Relaxed structures from a DFT study of gaseous Ni(acac); name: (acetylacetonato)nickel

They can include metastable forms and fragments. An ion may have rearranged or come apart. Learned potentials proposed many of the starting structures.

The neutral form of Ni(acac) (5 C, 7 H, 1 Ni and 2 O atoms, doublet), relaxed in ωB97X-D3(BJ):
15
pbc="F F F"
Ni -2.414 1.287 0.208
C 1.422 1.784 -1.148
C 0.167 1.204 -0.535
O -0.842 1.984 -0.545
C 0.208 -0.111 -0.017
C -0.831 -0.849 0.594
C -0.541 -2.254 1.072
O -2.027 -0.454 0.794
H 2.27 1.088 -1.12
H 1.688 2.708 -0.611
H 1.213 2.064 -2.193
H 1.168 -0.623 -0.101
H 0.497 -2.56 0.886
H -1.225 -2.952 0.565
H -0.753 -2.316 2.15

The cation of Ni(acac) (5 C, 7 H, 1 Ni and 2 O atoms, charge +1, triplet), relaxed in ωB97X-D3(BJ):
15
pbc="F F F"
Ni 1.123 1.241 2.129
C 0.559 1.66 -1.872
C 0.516 1.09 -0.489
O 1.109 1.822 0.407
C -0.122 -0.134 -0.23
C -0.242 -0.789 1.007
C -0.956 -2.1 1.118
O 0.234 -0.344 2.131
H 0.054 1.014 -2.6
H 0.085 2.654 -1.864
H 1.61 1.804 -2.167
H -0.578 -0.631 -1.086
H -1.789 -1.993 1.831
H -0.265 -2.849 1.536
H -1.338 -2.445 0.151

The anion of Ni(acac) (5 C, 7 H, 1 Ni and 2 O atoms, charge -1, triplet), relaxed in ωB97X-D3(BJ):
15
pbc="F F F"
Ni -2.951 -0.236 0.164
C 0.592 0.635 2.411
C -0.315 0.268 1.242
O -1.544 0.218 1.506
C 0.288 0.022 -0.016
C -0.403 -0.327 -1.202
C 0.416 -0.553 -2.467
O -1.646 -0.471 -1.33
H 1.656 0.667 2.134
H 0.448 -0.101 3.218
H 0.287 1.617 2.804
H 1.375 0.106 -0.075
H 0.068 0.143 -3.247
H 1.496 -0.413 -2.309
H 0.231 -1.576 -2.833
